Relaxed structures: Sr2CaPt7Si2

In Sr2CaPt7Si2, one Sr atom in 6 was replaced by K or Ba. All runs used one cell of 36 atoms, in which the atoms and the lattice relaxed.

Sr2CaPt7Si2 (C2/m), relaxed in r2SCAN:
{"group": "C2/m", "cell": {"a": 9.709, "b": 5.609, "c": 8.856, "beta": 111.55}, "sites": [["Ca", "2a", 0, 0, 0], ["Pt", "2d", 0, 0.5, 0.5], ["Pt", "4i", 0.0707, 0.5, 0.2164], ["Pt", "8j", 0.1772, 0.2527, 0.7848], ["Si", "4i", 0.1675, 0.5, 0.0054], ["Sr", "4i", 0.1417, 0, 0.425]]}

Sr2CaPt7Si2 (C2/m), relaxed in PBEsol:
{"group": "C2/m", "cell": {"a": 9.629, "b": 5.562, "c": 8.815, "beta": 111.46}, "sites": [["Ca", "2a", 0, 0, 0], ["Pt", "2d", 0, 0.5, 0.5], ["Pt", "4i", 0.0717, 0.5, 0.2189], ["Pt", "8j", 0.1764, 0.2524, 0.7823], ["Si", "4i", 0.1672, 0.5, 0.0046], ["Sr", "4i", 0.1417, 0, 0.4247]]}

Sr2CaPt7Si2 (C2/m), relaxed in HSE06:
{"group": "C2/m", "cell": {"a": 9.709, "b": 5.61, "c": 8.852, "beta": 111.58}, "sites": [["Ca", "2a", 0, 0, 0], ["Pt", "2d", 0, 0.5, 0.5], ["Pt", "4i", 0.0704, 0.5, 0.2153], ["Pt", "8j", 0.1776, 0.2527, 0.7859], ["Si", "4i", 0.1676, 0.5, 0.0056], ["Sr", "4i", 0.1416, 0, 0.4248]]}

Sr2CaPt7Si2 (C2/m), relaxed in HSE12:
{"group": "C2/m", "cell": {"a": 9.702, "b": 5.607, "c": 8.843, "beta": 111.59}, "sites": [["Ca", "2a", 0, 0, 0], ["Pt", "2d", 0, 0.5, 0.5], ["Pt", "4i", 0.0702, 0.5, 0.2149], ["Pt", "8j", 0.1777, 0.2526, 0.7863], ["Si", "4i", 0.1676, 0.5, 0.0058], ["Sr", "4i", 0.1417, 0, 0.4249]]}

K substituting for Sr in Sr2CaPt7Si2 (C2/m), 1 in 6, relaxed in r2SCAN:
36
Lattice="0 3.2504 -8.2362 8.4173 -4.8609 0.0058 -8.4173 -4.8609 0.0058" pbc="T T T"
Si -5.604 -0.011 -8.189
Si 0 0.016 -8.188
Si 5.604 -0.011 -8.189
Ca 0 -6.473 -8.127
Pt -4.217 -4.038 -6.455
Pt -1.397 -4.005 -6.472
Pt 1.397 -4.005 -6.472
Pt 4.217 -4.038 -6.455
Pt -5.581 -1.635 -6.462
Pt 5.581 -1.635 -6.462
Pt -1.439 0.813 -6.477
Pt 1.439 0.813 -6.477
Pt 0 -1.613 -6.449
K 0 -6.477 -4.719
Sr -2.803 -1.613 -4.716
Sr 2.803 -1.613 -4.716
Pt -5.555 -3.269 -4.116
Pt 5.555 -3.269 -4.116
Pt 0 -3.166 -4.116
Sr -2.722 -4.906 -3.524
Sr 2.722 -4.906 -3.524
Sr 0 0.097 -3.505
Pt -5.594 -4.848 -1.782
Pt 5.594 -4.848 -1.782
Pt -4.214 -2.454 -1.774
Pt 4.214 -2.454 -1.774
Pt -1.382 -2.424 -1.773
Pt 1.382 -2.424 -1.773
Pt -1.427 -7.305 -1.732
Pt 1.427 -7.305 -1.732
Pt 0 -4.833 -1.749
Si -2.811 -1.611 -0.051
Si 2.811 -1.611 -0.051
Si 0 -6.463 -0.035
Ca -2.808 -4.859 0.003
Ca 2.808 -4.859 0.003

K substituting for Sr in Sr2CaPt7Si2 (C2/m), 1 in 6, relaxed in PBEsol:
36
Lattice="0 3.2233 -8.2001 8.3489 -4.8205 0.0057 -8.3489 -4.8205 0.0057" pbc="T T T"
Si -5.56 -0.01 -8.16
Si 0 0.015 -8.16
Si 5.56 -0.01 -8.16
Ca 0 -6.419 -8.095
Pt -4.181 -4.005 -6.408
Pt -1.386 -3.975 -6.422
Pt 1.386 -3.975 -6.422
Pt 4.181 -4.005 -6.408
Pt -5.539 -1.619 -6.412
Pt 0 -1.599 -6.403
Pt 5.539 -1.619 -6.412
Pt -1.424 0.806 -6.426
Pt 1.424 0.806 -6.426
K 0 -6.423 -4.699
Sr -2.781 -1.6 -4.699
Sr 2.781 -1.6 -4.699
Pt -5.517 -3.238 -4.097
Pt 5.517 -3.238 -4.097
Pt 0 -3.148 -4.098
Sr -2.707 -4.861 -3.505
Sr 2.707 -4.861 -3.505
Sr 0 0.087 -3.488
Pt -5.55 -4.81 -1.793
Pt 0 -4.796 -1.764
Pt 5.55 -4.81 -1.793
Pt -4.179 -2.432 -1.786
Pt -1.373 -2.404 -1.785
Pt 1.373 -2.404 -1.785
Pt 4.179 -2.432 -1.786
Pt -1.414 -7.243 -1.749
Pt 1.414 -7.243 -1.749
Si 0 -6.411 -0.029
Ca -2.785 -4.819 0.003
Ca 2.785 -4.819 0.003
Si -2.787 -1.598 -0.043
Si 2.787 -1.598 -0.043

K substituting for Sr in Sr2CaPt7Si2 (C2/m), 1 in 6, relaxed in HSE06:
36
Lattice="0 3.2546 -8.2332 8.4204 -4.8636 0.0072 -8.4204 -4.8636 0.0072" pbc="T T T"
Si -5.605 -0.009 -8.183
Si 0 0.016 -8.182
Si 5.605 -0.009 -8.183
Ca 0 -6.475 -8.123
Pt -4.219 -4.038 -6.46
Pt -1.398 -4.004 -6.479
Pt 1.398 -4.004 -6.479
Pt 4.219 -4.038 -6.46
Pt -5.581 -1.634 -6.469
Pt 0 -1.611 -6.455
Pt 5.581 -1.634 -6.469
Pt -1.441 0.813 -6.485
Pt 1.441 0.813 -6.485
K 0 -6.48 -4.719
Sr -2.804 -1.613 -4.713
Sr 2.804 -1.613 -4.713
Pt -5.555 -3.271 -4.112
Pt 5.555 -3.271 -4.112
Pt 0 -3.164 -4.113
Sr -2.723 -4.907 -3.52
Sr 2.723 -4.907 -3.52
Sr 0 0.098 -3.501
Pt -5.597 -4.851 -1.769
Pt 5.597 -4.851 -1.769
Pt -4.216 -2.454 -1.763
Pt 4.216 -2.454 -1.763
Pt -1.382 -2.425 -1.76
Pt 1.382 -2.425 -1.76
Pt -1.428 -7.308 -1.719
Pt 1.428 -7.308 -1.719
Pt 0 -4.836 -1.737
Si -2.813 -1.611 -0.053
Si 2.813 -1.611 -0.053
Si 0 -6.465 -0.034
Ca -2.81 -4.862 0.004
Ca 2.81 -4.862 0.004

K substituting for Sr in Sr2CaPt7Si2 (C2/m), 1 in 6, relaxed in HSE12:
36
Lattice="0 3.2535 -8.2248 8.4151 -4.8611 0.0075 -8.4151 -4.8611 0.0075" pbc="T T T"
Si -5.601 -0.008 -8.174
Si 0 0.016 -8.173
Si 5.601 -0.008 -8.174
Ca 0 -6.471 -8.113
Pt -4.216 -4.036 -6.457
Pt -1.397 -4.002 -6.476
Pt 1.397 -4.002 -6.476
Pt 4.216 -4.036 -6.457
Pt -5.577 -1.633 -6.466
Pt 0 -1.61 -6.452
Pt 5.577 -1.633 -6.466
Pt -1.44 0.813 -6.482
Pt 1.44 0.813 -6.482
K 0 -6.477 -4.714
Sr -2.802 -1.612 -4.707
Sr 2.802 -1.612 -4.707
Pt -5.551 -3.269 -4.108
Pt 5.551 -3.269 -4.108
Pt 0 -3.162 -4.109
Sr -2.72 -4.905 -3.517
Sr 2.72 -4.905 -3.517
Sr 0 0.099 -3.498
Pt -5.593 -4.848 -1.763
Pt 5.593 -4.848 -1.763
Pt -4.213 -2.453 -1.757
Pt 4.213 -2.453 -1.757
Pt -1.381 -2.424 -1.754
Pt 1.381 -2.424 -1.754
Pt -1.427 -7.304 -1.713
Pt 1.427 -7.304 -1.713
Pt 0 -4.834 -1.732
Si -2.811 -1.61 -0.054
Si 2.811 -1.61 -0.054
Si 0 -6.461 -0.035
Ca -2.808 -4.859 0.004
Ca 2.808 -4.859 0.004

Ba substituting for Sr in Sr2CaPt7Si2 (C2/m), 1 in 6, relaxed in r2SCAN:
36
Lattice="0 3.2485 -8.271 8.4276 -4.8626 0.004 -8.4276 -4.8626 0.004" pbc="T T T"
Ca -2.807 -1.615 -8.265
Ca 2.807 -1.615 -8.265
Si -5.606 -0.007 -8.221
Si 0 0.01 -8.221
Si 5.606 -0.007 -8.221
Pt -4.227 -4.042 -6.481
Pt -1.401 -4.014 -6.507
Pt 1.401 -4.014 -6.507
Pt 4.227 -4.042 -6.481
Pt -5.588 -1.636 -6.494
Pt 0 -1.622 -6.48
Pt 5.588 -1.636 -6.494
Pt -1.436 0.809 -6.506
Pt 1.436 0.809 -6.506
Ba 0 -6.478 -4.735
Sr -2.808 -1.618 -4.75
Sr 2.808 -1.618 -4.75
Pt -5.586 -3.256 -4.129
Pt 5.586 -3.256 -4.129
Pt 0 -3.202 -4.132
Sr -2.814 -4.858 -3.503
Sr 2.814 -4.858 -3.503
Sr 0 -0.002 -3.514
Pt -5.615 -4.847 -1.783
Pt 0 -4.837 -1.762
Pt 5.615 -4.847 -1.783
Pt -4.227 -2.443 -1.775
Pt -1.387 -2.434 -1.776
Pt 1.387 -2.434 -1.776
Pt 4.227 -2.443 -1.775
Pt -1.425 -7.308 -1.749
Pt 1.425 -7.308 -1.749
Si -2.813 -1.615 -0.05
Si 2.813 -1.615 -0.05
Si 0 -6.469 -0.04
Ca 0 0.003 -0.017

Ba substituting for Sr in Sr2CaPt7Si2 (C2/m), 1 in 6, relaxed in PBEsol:
36
Lattice="0 3.2209 -8.2335 8.3551 -4.8209 0.0041 -8.3551 -4.8209 0.0041" pbc="T T T"
Ca -2.783 -1.601 -8.228
Ca 2.783 -1.601 -8.228
Si -5.56 -0.007 -8.191
Si 0 0.009 -8.191
Si 5.56 -0.007 -8.191
Pt -1.389 -3.983 -6.454
Pt 1.389 -3.983 -6.454
Pt -1.419 0.804 -6.452
Pt 1.419 0.804 -6.452
Pt -4.189 -4.007 -6.433
Pt 4.189 -4.007 -6.433
Pt -5.545 -1.619 -6.442
Pt 0 -1.608 -6.431
Pt 5.545 -1.619 -6.442
Ba 0 -6.422 -4.715
Sr -2.784 -1.604 -4.73
Sr 2.784 -1.604 -4.73
Pt -5.544 -3.225 -4.11
Pt 0 -3.181 -4.114
Pt 5.544 -3.225 -4.11
Sr -2.788 -4.817 -3.487
Sr 2.788 -4.817 -3.487
Sr 0 -0.001 -3.496
Pt -1.411 -7.244 -1.766
Pt 1.411 -7.244 -1.766
Pt -5.567 -4.808 -1.795
Pt 0 -4.799 -1.778
Pt 5.567 -4.808 -1.795
Pt -4.189 -2.421 -1.787
Pt -1.377 -2.413 -1.789
Pt 1.377 -2.413 -1.789
Pt 4.189 -2.421 -1.787
Si 0 -6.415 -0.034
Si -2.787 -1.6 -0.042
Si 2.787 -1.6 -0.042
Ca 0 0.002 -0.014

Ba substituting for Sr in Sr2CaPt7Si2 (C2/m), 1 in 6, relaxed in HSE06:
36
Lattice="0 3.2487 -8.2657 8.4276 -4.8615 0.0045 -8.4276 -4.8615 0.0045" pbc="T T T"
Si -5.606 -0.005 -8.214
Si 0 0.01 -8.213
Si 5.606 -0.005 -8.214
Pt -4.227 -4.04 -6.486
Pt -1.4 -4.015 -6.509
Pt 1.4 -4.015 -6.509
Pt 4.227 -4.04 -6.486
Pt -5.592 -1.635 -6.498
Pt 0 -1.622 -6.484
Pt 5.592 -1.635 -6.498
Pt -1.434 0.811 -6.508
Pt 1.434 0.811 -6.508
Ba 0 -6.476 -4.734
Sr -2.808 -1.617 -4.748
Sr 2.808 -1.617 -4.748
Pt -5.591 -3.252 -4.126
Pt 5.591 -3.252 -4.126
Pt 0 -3.207 -4.129
Sr -2.816 -4.855 -3.499
Sr 2.816 -4.855 -3.499
Sr 0 -0.005 -3.51
Pt -5.616 -4.846 -1.772
Pt 0 -4.838 -1.753
Pt 5.616 -4.846 -1.772
Pt -4.227 -2.441 -1.765
Pt -1.388 -2.434 -1.766
Pt 1.388 -2.434 -1.766
Pt 4.227 -2.441 -1.765
Pt -1.424 -7.305 -1.741
Pt 1.424 -7.305 -1.741
Si -2.811 -1.615 -0.051
Si 2.811 -1.615 -0.051
Si 0 -6.469 -0.041
Ca -2.807 -4.863 0.005
Ca 2.807 -4.863 0.005
Ca 0 0.003 -0.017

Ba substituting for Sr in Sr2CaPt7Si2 (C2/m), 1 in 6, relaxed in HSE12:
36
Lattice="0 3.2465 -8.2582 8.4224 -4.8582 0.0046 -8.4224 -4.8582 0.0046" pbc="T T T"
Si -5.602 -0.005 -8.205
Si 0 0.011 -8.205
Si 5.602 -0.005 -8.205
Pt -4.225 -4.038 -6.483
Pt -1.4 -4.012 -6.507
Pt 1.4 -4.012 -6.507
Pt 4.225 -4.038 -6.483
Pt -5.588 -1.633 -6.495
Pt 0 -1.621 -6.482
Pt 5.588 -1.633 -6.495
Pt -1.433 0.81 -6.506
Pt 1.433 0.81 -6.506
Ba 0 -6.472 -4.729
Sr -2.806 -1.616 -4.743
Sr 2.806 -1.616 -4.743
Pt -5.587 -3.25 -4.122
Pt 0 -3.205 -4.126
Pt 5.587 -3.25 -4.122
Sr -2.815 -4.851 -3.496
Sr 2.815 -4.851 -3.496
Sr 0 -0.005 -3.507
Pt -5.613 -4.842 -1.767
Pt 5.613 -4.842 -1.767
Pt -4.225 -2.439 -1.759
Pt -1.387 -2.433 -1.761
Pt 1.387 -2.433 -1.761
Pt 4.225 -2.439 -1.759
Pt -1.423 -7.3 -1.736
Pt 1.423 -7.3 -1.736
Pt 0 -4.834 -1.747
Si -2.809 -1.614 -0.052
Si 2.809 -1.614 -0.052
Si 0 -6.465 -0.041
Ca -2.805 -4.859 0.005
Ca 2.805 -4.859 0.005
Ca 0 0.003 -0.018
